Relaxed crystal structures

Hf2ZrInN (Cmcm), relaxed in r2SCAN:
{"group": "Cmcm", "cell": {"a": 3.336, "b": 11.675, "c": 9.195}, "sites": [["Hf", "8f", 0, 0.3772, 0.0338], ["Zr", "4c", 0, 0.034, 0.25], ["In", "4c", 0, 0.7494, 0.25], ["N", "4a", 0, 0, 0]]}
